Relaxed crystal structures

Tl3PO3S (P63), relaxed in r2SCAN+rVV10:
{"group": "P6_3", "cell": {"a": 8.41, "c": 5.664}, "sites": [["Tl", "6c", 0.3277, 0.2575, 0], ["P", "2b", "1/3", "2/3", 0.8963], ["S", "2b", "1/3", "2/3", 0.2639], ["O", "6c", 0.566, 0.4332, 0.3132]]}

Tl3VO3S (P63), relaxed in r2SCAN:
{"group": "P6_3", "cell": {"a": 8.97, "c": 5.975}, "sites": [["Tl", "6c", 0.3575, 0.2755, 0], ["V", "2b", "1/3", "2/3", 0.8821], ["S", "2b", "1/3", "2/3", 0.2555], ["O", "6c", 0.5888, 0.4577, 0.2826]]}

Tl3PO3S (R-3), relaxed in r2SCAN+rVV10:
{"group": "R-3", "cell": {"a": 8.461, "c": 15.967}, "sites": [["Tl", "18f", 0.0764, 0.3736, 0.0861], ["P", "6c", 0, 0, 0.2322], ["S", "6c", 0, 0, 0.1], ["O", "18f", 0.1953, 0.0566, 0.2597]]}
